Relaxed structures: amorphous Mo71Si24N5

A learned potential made each cell by melting and quenching, and DFT then relaxed it at 0 K.

A cell of the glass, with its volume free (Mo70N4Si24), relaxed in r2SCAN:
98
Lattice="11.3132 0 0 0 11.3132 0 0 0 11.3132" pbc="T T T"
Mo 8.927 3.476 0.243
Si 4.103 4.393 0.533
Si 7.724 9.681 0.476
Mo 6.805 5.007 0.804
Mo 4.332 1.77 0.885
Mo 0.37 6.958 1.036
Mo 3.221 10.457 1.178
Mo 2.016 3.106 1.265
Si 2.66 8.042 1.547
N 5.031 11.309 1.477
Mo 10.789 1.533 1.587
Mo 4.764 6.538 1.574
Mo 5.658 8.99 1.694
Mo 0.583 9.919 1.657
Mo 7.54 7.361 1.803
Si 9.461 10.602 1.928
Si 7.326 2.564 2.009
Si 11.026 4.071 2.201
Mo 2.189 5.487 2.18
Mo 6.96 0.013 2.342
Si 9.078 5.551 2.508
Mo 1.904 1.07 2.676
Mo 9.969 7.989 2.708
Mo 4.419 3.654 2.799
Mo 6.674 5.025 3.384
Mo 4.401 0.193 3.584
N 5.833 9.983 3.6
Mo 1.117 7.829 3.702
Si 2.155 10.17 3.748
Mo 4.134 8.665 3.834
Mo 9.046 3.462 3.908
Mo 8.784 0.854 3.977
Si 11.241 1.945 3.973
Si 4.276 6.054 3.958
Mo 8.115 9.334 4.009
N 1.785 5.852 4.098
Mo 10.939 10.675 4.186
Mo 6.234 2.175 4.286
Mo 1.69 3.716 4.304
Mo 11.017 5.653 4.313
Si 6.367 7.405 4.397
Si 3.623 2.287 4.645
Mo 8.55 6.434 5.069
Si 10.347 8.362 5.246
Mo 1.885 0.78 5.499
Mo 6.334 10.637 5.495
Si 7.074 4.136 5.661
Mo 4.638 4.378 5.664
Mo 2.211 6.001 6.015
Mo 1.549 8.974 6.022
Si 3.725 10.252 5.964
Mo 4.356 7.577 6.129
Mo 10.423 1.975 6.27
Mo 7.757 1.795 6.37
Mo 8.933 10.548 6.362
Mo 4.761 1.225 6.569
Si 0.409 4.116 6.556
Mo 9.179 4.53 6.724
Si 0.07 11.001 6.79
Mo 7.052 8.458 6.881
Mo 2.867 3.078 7.045
Mo 11.183 6.68 7.027
Mo 6.574 5.948 7.417
N 8.914 8.898 7.641
Si 3.926 5.437 7.859
Mo 2.304 11.045 7.965
Mo 5.768 3.372 8.072
Mo 5.069 9.96 8.165
Mo 9.624 0.748 8.446
Mo 0.946 1.98 8.383
Mo 2.401 7.873 8.408
Mo 10.864 9.173 8.375
Mo 8.97 7.021 8.464
Si 5.09 7.571 8.537
Mo 6.828 0.653 8.586
Mo 1.506 5.055 8.595
Mo 10.255 4.388 8.955
Si 8.228 2.694 9.066
Mo 4.169 1.271 9.19
Mo 8.162 9.862 9.278
Si 7.659 5.025 9.599
Si 0.052 6.886 9.68
Mo 3.227 3.494 9.761
Mo 5.21 5.518 10.012
Si 3.36 10.375 10.013
Si 10.658 2.103 10.36
Mo 6.914 7.604 10.467
Mo 6.129 2.742 10.609
Mo 1.386 8.98 10.639
Mo 10.664 10.955 10.684
Mo 2.504 6.258 10.765
Mo 4.273 8.276 10.767
Mo 5.743 10.883 10.841
Mo 1.744 0.869 10.99
Mo 0.488 4.306 11.056
Mo 9.827 8.572 11.131
Mo 8.288 0.94 11.225
Mo 9.384 6.029 11.243

A cell of the glass, with its volume free (Mo72N6Si24), relaxed in r2SCAN:
102
Lattice="11.4236 0 0 0 11.4236 0 0 0 11.4236" pbc="T T T"
Mo 4.67 8.091 0.034
Mo 8.862 8.741 0.084
Mo 1.912 8.937 0.146
Mo 1.873 1.805 0.192
Mo 4.055 10.967 0.337
Si 8.691 4.694 0.436
Mo 6.997 6.695 0.366
Mo 6.58 3.559 0.649
Mo 4.384 2.445 0.653
Mo 10.967 11.057 0.667
Mo 9.145 1.964 0.848
Si 11.151 8.678 1.033
Mo 6.363 9.673 1.114
Si 8.407 11.022 1.153
Mo 2.927 6.637 1.37
Mo 9.889 6.51 1.593
Si 1.798 11.065 1.557
Si 0.767 5.18 1.822
Si 5.036 5.373 1.802
Mo 6.161 0.862 2.378
Mo 0.483 2.016 2.404
Si 7.918 7.898 2.388
Mo 2.92 3.823 2.485
Mo 3.41 9.346 2.546
Mo 3.443 1.033 2.795
Mo 10.102 3.981 2.812
Mo 7.44 5.402 2.779
Mo 9.819 9.477 2.841
Si 7.837 2.782 2.864
N 5.472 9.712 2.916
Mo 0.942 7.69 2.976
Mo 9.568 0.782 3.068
Mo 5.598 7.634 3.182
Mo 5.424 3.361 3.379
Mo 0.693 10.834 3.813
Mo 3.331 6.551 3.889
Mo 7.382 9.975 3.98
Mo 0.786 4.343 4.248
Si 10.491 6.228 4.17
Si 2.242 2.395 4.528
Mo 4.838 10.362 4.684
N 9.171 9.279 4.791
Mo 7.255 1.237 4.871
Si 4.694 1.542 4.922
Si 9.752 2.464 4.918
Si 5.774 5.628 4.851
Mo 8.354 7.395 4.918
Si 2.472 8.936 4.92
Mo 7.975 4.225 5.008
Mo 11.029 8.59 5.029
Mo 2.655 0.161 5.472
Mo 3.472 4.463 5.523
Mo 9.603 11.165 5.484
Mo 1.28 6.469 5.932
N 7.438 10.838 5.999
Mo 0.32 1.756 6.109
Mo 5.989 3.273 6.3
Mo 4.149 7.258 6.326
Mo 10.178 4.767 6.35
Mo 6.422 9.053 6.593
Si 1.208 3.982 6.837
N 0.48 8.127 6.84
Mo 0.637 10.198 6.876
Mo 5.648 0.361 7.005
Mo 7.111 6.29 6.986
N 8.253 8.086 6.991
Mo 3.507 2.448 7.118
Mo 8.559 1.714 7.172
Mo 3.722 9.74 7.276
Mo 10.121 7.414 7.377
Si 8.048 4.1 7.741
Mo 8.711 10.151 7.709
Si 2.104 0.507 7.819
Si 5.121 5.004 7.848
Si 10.738 0.48 8.077
Mo 2.806 5.306 8.231
Mo 10.39 3.237 8.399
Mo 1.656 8.065 8.441
Mo 4.874 7.421 8.724
Mo 0.426 5.519 8.844
Si 7.138 0.651 8.917
Mo 1.34 2.598 9.039
Mo 5.904 2.787 9.032
Mo 7.765 7.967 9.073
Mo 4.078 0.672 9.454
Mo 9.484 5.781 9.494
Mo 5.911 9.935 9.451
Si 3.58 3.145 9.691
Mo 6.985 5.346 9.702
Si 3.439 9.507 9.699
Mo 10.719 8.887 9.759
Mo 1.235 10.911 9.888
Mo 8.395 2.871 9.996
Mo 9.163 11.328 10.015
Si 2.797 6.794 10.285
Si 10.971 1.582 10.487
Mo 4.714 5.141 10.697
N 6.878 8.596 10.82
Mo 2.092 4.477 11.134
Mo 0.351 6.75 11.137
Mo 6.518 0.811 11.248
Mo 10.98 3.966 11.273

A cell of the glass, with its volume free (Mo70N4Si24), relaxed in r2SCAN:
98
Lattice="11.3272 0 0 0 11.3272 0 0 0 11.3272" pbc="T T T"
Mo 4.399 0.891 0.364
N 7.722 6.449 0.36
Si 0.801 3.678 0.463
Si 5.218 8.039 0.517
N 10.152 0.549 0.617
Mo 0.89 0.751 0.614
Mo 6.741 10.332 0.706
Mo 7.167 1.968 0.914
Mo 3.23 3.203 0.967
Si 2.694 10.336 1.015
Mo 9.95 2.557 1.075
Mo 9.653 6.908 1.059
Mo 7.901 4.695 1.22
Mo 2.716 7.906 1.582
Si 8.875 9.108 2.009
Mo 0.195 9.367 2.021
Mo 8.755 0.22 2.084
Mo 2.103 5.171 2.123
Mo 7.04 7.344 2.133
Mo 4.825 5.786 2.259
Mo 5.412 3.155 2.469
Si 0.437 6.864 2.497
Mo 4.799 9.537 2.495
Mo 3.509 0.945 2.703
Si 6.143 0.507 2.83
Mo 10.145 4.741 2.812
Mo 0.98 2.732 2.897
Si 0.829 0.281 3.191
Mo 7.868 2.86 3.322
Si 10.137 1.669 3.518
Mo 2.476 9.813 3.696
Mo 9.685 7.51 3.769
Mo 7.532 5.408 3.929
Mo 7.31 9.608 3.92
Mo 3.236 3.704 4.048
Mo 3.058 6.815 4.207
Mo 10.211 10.282 4.271
Si 5.722 7.405 4.364
Si 0.729 8.328 4.407
Mo 5.339 1.883 4.876
Mo 0.537 5.769 4.924
Mo 2.587 1.026 5.039
Mo 8.232 0.967 5.042
Mo 9.892 3.47 5.243
Mo 5.139 4.894 5.213
Mo 4.326 9.442 5.285
Si 1.172 3.145 5.418
Si 6.231 11.008 5.633
Si 8.186 8.102 5.676
Mo 11.16 0.934 5.85
Mo 9.381 5.846 5.931
Mo 7.195 3.489 6.133
Si 1.809 7.428 6.421
Mo 10.707 8.405 6.437
Mo 1.607 10.271 6.396
Mo 4.309 7.108 6.598
Si 4.005 2.874 6.709
Mo 2.521 4.905 6.682
Mo 8.849 10.403 6.726
Mo 6.836 6.262 6.874
Mo 4.205 0.252 7.052
Mo 6.257 9.128 7.282
Mo 0.045 3.959 7.499
Mo 9.152 1.93 7.589
Mo 1.838 1.682 7.736
Mo 6.802 0.722 7.782
Si 3.591 9.181 7.816
N 11.131 1.407 7.882
Mo 8.994 4.559 8.177
Mo 4.918 4.815 8.235
Mo 0.037 6.388 8.151
Mo 8.527 7.708 8.221
Si 1.017 8.851 8.342
Mo 10.782 10.849 8.479
Si 6.779 3.111 8.555
Mo 2.576 6.783 8.798
Mo 4.447 1.959 9.114
Si 7.97 10.18 9.127
Mo 5.281 7.436 9.211
Mo 2.002 4.347 9.482
Mo 2.581 10.918 9.502
Mo 5.243 10.121 9.614
Mo 11.056 2.449 9.678
Mo 7.344 5.611 9.801
N 5.389 5.515 10.102
Si 10.273 7.601 10.065
Si 6.429 0.924 10.207
Mo 8.906 0.927 10.285
Si 2.208 1.945 10.275
Si 8.409 3.342 10.454
Si 3.287 8.516 10.46
Mo 10.338 4.903 10.556
Mo 7.759 8.23 10.786
Mo 0.908 9.16 10.766
Mo 5.535 3.643 10.906
Mo 9.815 9.959 11.134
Mo 3.736 5.928 11.165
Mo 0.981 6.441 11.292

A cell of the glass, with its volume free (Mo72N6Si24), relaxed in r2SCAN:
102
Lattice="11.4433 0 0 0 11.4433 0 0 0 11.4433" pbc="T T T"
Mo 8.461 10.129 0.039
Mo 4.428 1.363 0.195
N 9.56 8.239 0.182
Mo 3.2 8.073 0.552
Mo 10.174 6.158 0.712
Mo 2.178 3.182 0.818
Mo 0.231 8.373 0.804
Si 8.621 3.323 0.88
Mo 2.165 10.383 1.104
Mo 5.526 10.433 1.254
Si 0.864 1.107 1.406
Mo 6.948 1.24 1.404
Mo 7.301 5.469 1.524
Si 6.13 7.819 1.508
Mo 5.032 3.529 1.62
Mo 1.215 5.792 1.88
Mo 10.857 3.452 1.982
N 3.133 4.477 2.006
Mo 9.584 1.105 2.114
Mo 4.196 6.171 2.089
Mo 8.788 8.12 2.093
Mo 10.875 10.232 2.423
Si 7.868 10.525 2.447
Mo 3.627 1.027 2.566
Si 3.847 9.946 2.97
Si 11.069 7.562 3.15
Mo 7.709 3.412 3.228
Mo 2.108 8.167 3.164
Mo 9.683 5.455 3.267
Mo 0.957 2.045 3.64
Mo 1.621 11.001 3.722
Mo 3.082 3.708 3.792
Si 7.291 6.838 3.841
Si 0.537 4.579 4.125
Mo 5.74 4.83 4.108
Mo 5.057 8.095 4.079
Mo 5.347 2.125 4.157
Mo 5.931 10.987 4.156
Mo 7.959 1.05 4.357
Si 3.42 6.297 4.488
Si 10.601 0.409 4.553
Mo 9.872 2.969 4.719
Mo 8.85 10.003 4.657
Si 2.97 1.366 5.089
Mo 9.46 7.401 5.142
Mo 0.178 9.287 5.057
Mo 1.077 6.923 5.391
Si 8.18 5.005 5.535
Mo 3.509 10.176 5.5
Mo 7.087 8.601 5.883
N 4.975 8.749 6.037
Mo 0.884 2.822 6.093
Mo 7.063 2.787 6.134
Mo 2.462 4.76 6.233
Mo 10.629 5.097 6.282
Mo 0.916 0.067 6.374
Mo 5.863 5.858 6.356
Mo 4.924 0.706 6.543
Si 4.622 3.467 6.526
Mo 9.573 1.067 6.799
N 10.413 3.038 6.817
Mo 3.602 7.49 6.761
Mo 7.319 11.189 6.819
Mo 9.787 9.558 7.069
Si 10.707 7.302 7.432
Mo 1.175 8.828 7.618
Mo 8.3 6.541 7.784
Si 2.218 1.834 7.911
Si 1.434 6.196 7.923
Mo 5.194 9.607 7.877
Mo 8.937 3.734 8.147
Mo 2.696 10.791 8.152
Si 7.344 1.795 8.461
Mo 6.273 4.397 8.497
Mo 3.892 5.369 8.545
N 4.725 11.405 8.637
Mo 11.239 2.512 8.682
Si 5.909 7.048 8.721
Mo 7.644 8.993 8.681
Mo 11.369 11.224 8.742
Mo 4.533 2.064 8.809
Si 8.833 11.09 8.971
Mo 10.551 5.429 9.238
Mo 1.853 3.934 9.363
Mo 3.449 7.897 9.36
Mo 10.31 8.739 9.705
Mo 6.418 0.021 9.926
Mo 1.002 6.96 10.244
Si 1.434 9.56 10.159
N 11.159 1.333 10.259
Si 8.183 5.022 10.278
Mo 1.843 1.079 10.396
Mo 3.889 10.56 10.432
Mo 9.096 1.486 10.585
Si 4.222 3.732 10.59
Mo 5.807 8.813 10.64
Mo 6.711 2.98 10.709
Mo 7.917 7.389 10.817
Si 2.913 5.691 11.102
Mo 5.463 5.923 11.074
Si 0.26 4.408 11.234
Mo 10.98 11.014 11.355

A cell of the glass, with its volume free (Mo70N4Si24), relaxed in r2SCAN:
98
Lattice="11.342 0 0 0 11.342 0 0 0 11.342" pbc="T T T"
N 9.506 4.278 0.081
Mo 3.598 1.976 0.255
Mo 8.042 0.637 0.415
Si 7.501 9.564 0.385
Si 10.453 7.452 0.517
Mo 6.317 3.067 0.819
Mo 5.357 11.065 0.971
Mo 7.976 7.336 1.113
Mo 3.192 8.557 1.153
Mo 9.316 2.768 1.418
Mo 9.879 9.601 1.381
Mo 0.815 1.527 1.491
Mo 1.509 3.966 1.494
Si 4.046 4.037 1.626
Si 1.068 10.225 1.642
Si 7.658 4.997 1.716
Mo 10.279 5.366 1.723
Mo 5.303 6.204 1.755
Si 2.606 6.143 1.955
Si 5.602 8.661 2.202
Si 9.735 0.476 2.312
Mo 0.821 7.869 2.299
Mo 2.927 0.22 2.574
Mo 7.145 1.42 2.863
Mo 7.621 10.066 2.886
Mo 4.728 2.051 2.982
Si 2.075 2.467 3.509
Mo 5.992 4.322 3.501
Si 5.095 10.859 3.507
Mo 9.746 7.748 3.555
N 9.957 5.628 3.683
Mo 8.809 3.877 3.832
Mo 6.959 6.953 3.84
Mo 10.911 2.123 3.889
Mo 0.703 5.563 3.897
Mo 11.1 10.335 3.873
Mo 3.291 4.536 3.983
Mo 3.729 7.231 3.961
Mo 2.696 9.555 4.104
Mo 8.794 0.889 4.716
Si 0.855 7.927 4.857
Si 1.544 0.532 4.99
Mo 5.386 8.802 4.989
Si 8.005 9.093 5.096
Mo 3.76 1.994 5.484
Mo 6.616 2.705 5.456
Mo 6.493 11.302 5.493
Si 7.471 5.038 5.654
Mo 9.783 5.895 5.698
Mo 1.036 3.107 5.83
Mo 5.072 5.58 5.842
N 0.32 5.053 5.98
Si 9.626 3.036 6.123
Mo 2.186 5.907 6.126
Mo 3.81 10.908 6.241
Mo 10.151 8.773 6.27
Mo 10.583 0.556 6.374
N 4.956 3.399 6.401
Mo 1.184 9.844 6.441
Mo 7.167 7.264 6.712
Mo 3.324 8.105 6.866
Mo 3.264 3.923 7.347
Mo 8.427 10.409 7.281
Mo 7.917 1.74 7.516
Mo 1.575 1.15 7.564
Si 5.708 0.455 7.754
Mo 6.265 3.924 7.929
Mo 5.407 9.116 7.893
Mo 8.727 4.681 7.993
Si 9.597 7.107 8.005
Mo 0.115 5.093 8.077
Mo 0.653 7.905 8.418
Mo 10.744 2.498 8.486
Mo 5 6.267 8.515
Si 2.598 10.235 8.484
Si 11.038 10.39 8.505
Si 2.451 6.112 8.617
Mo 3.691 1.47 8.868
Mo 7.38 7.537 9.276
Si 9.035 0.723 9.42
Mo 7.081 10.374 9.484
Mo 2.234 3.841 9.766
Mo 3.217 8.206 9.788
Si 4.77 3.704 9.932
Mo 9.481 8.891 9.948
Mo 6.181 1.541 9.975
Si 4.673 10.546 9.956
Si 1.396 1.584 10.117
Mo 8.33 3.164 10.139
Mo 9.61 5.865 10.223
Mo 6.63 5.434 10.633
Mo 11.247 3.515 10.839
Mo 0.741 9.057 10.772
Mo 1.159 6.254 10.877
Mo 5.548 8.14 10.918
Mo 10.849 0.234 10.974
Mo 3.744 5.81 11.007
Mo 2.557 10.961 11.052

A cell of the glass, with its volume free (Mo72N6Si24), relaxed in r2SCAN:
102
Lattice="11.4557 0 0 0 11.4557 0 0 0 11.4557" pbc="T T T"
Mo 9.607 1.568 0.03
Mo 3.853 8.983 0.112
Mo 2.686 0.956 0.203
Mo 7.007 9.259 0.426
Mo 2.766 5.637 0.473
N 9.469 6.466 0.616
Mo 0.49 3.532 0.697
Si 7.419 0.4 0.927
Si 0.277 8.988 0.944
N 9.913 3.291 1.193
Mo 5.266 4.522 1.233
Si 3.036 3.333 1.269
Mo 11.43 6.228 1.257
Mo 0.141 0.061 1.359
Mo 5.018 1.77 1.493
Mo 9.33 8.304 1.595
Mo 7.528 6.305 1.806
Mo 4.984 7.345 1.795
Si 5.03 10.514 1.798
Mo 8.023 2.771 1.88
Mo 2.338 10.185 1.955
Mo 2.24 7.602 2.322
Mo 9.095 11.162 2.636
Mo 1.849 1.785 2.768
Mo 10.716 2.362 2.799
Si 3.635 5.441 3.042
Mo 6.798 9.103 2.96
N 0.615 6.562 3.135
Si 6.097 3.358 3.198
Mo 1.252 4.633 3.279
N 6.357 7.178 3.437
Mo 11.396 9.221 3.449
Mo 6.429 0.856 3.492
Mo 3.657 0.235 3.552
Si 8.268 4.693 3.569
Mo 10.127 6.462 3.891
Si 9.041 8.86 4.001
Mo 0.474 0.135 4.149
Mo 3.894 3.032 4.242
Mo 4.304 7.727 4.248
Si 9.073 1.44 4.4
Mo 5.849 5.454 4.447
Si 2.35 9.646 4.537
Si 10.403 3.98 4.685
Si 7.532 10.615 4.819
Mo 1.191 7.32 4.921
Mo 5.034 10.209 5.1
Mo 1.237 2.866 5.328
Mo 7.279 2.931 5.311
Mo 7.216 7.729 5.309
Mo 9.862 10.691 5.604
Mo 3.188 5.171 5.673
Si 5.159 1.255 5.792
Mo 2.624 0.549 5.904
Mo 8.43 5.391 6.051
Mo 9.959 7.827 6.127
Mo 0.132 5.464 6.366
Si 11.438 1.044 6.531
Mo 3.196 8.107 6.502
Mo 0.507 9.845 6.61
Si 5.558 4.013 6.724
N 1.872 6.531 6.719
Mo 8.503 1.232 6.904
Mo 10.096 3.215 7.126
Si 5.61 8.828 7.055
Mo 7.83 10.122 7.268
Mo 3.54 2.736 7.377
Mo 5.442 6.362 7.362
Si 1.226 3.596 7.767
Si 2.503 10.09 7.833
Mo 4.761 11.199 7.849
Mo 7.696 7.439 7.969
Mo 6.284 1.878 8.107
Mo 0.851 7.698 8.148
Mo 2.786 5.607 8.332
Mo 9.946 6.027 8.441
Mo 1.814 0.954 8.47
Mo 7.723 4.485 8.493
Mo 9.81 9.093 8.555
Mo 10.356 0.25 8.681
Mo 3.745 8.266 9.061
Si 8.657 2.259 9.233
N 4.474 6.259 9.189
Mo 5.026 4.294 9.447
Mo 10.938 3.208 9.486
Mo 6.259 9.185 9.458
Mo 7.797 11.373 9.652
Si 4.338 1.832 9.75
Mo 0.745 5.436 9.946
Si 3.354 10.766 9.88
Mo 0.963 9.974 10.035
Mo 2.33 3.223 10.1
Mo 8.211 7.2 10.498
Si 0.458 1.126 10.584
Mo 10.723 7.568 10.557
Mo 5.528 6.874 10.771
Si 1.783 7.605 10.758
Mo 6.783 2.479 10.882
Mo 5.471 11.421 10.874
Si 7.005 4.927 10.998
Mo 9.728 10.219 11.122
Mo 9.428 4.574 11.153
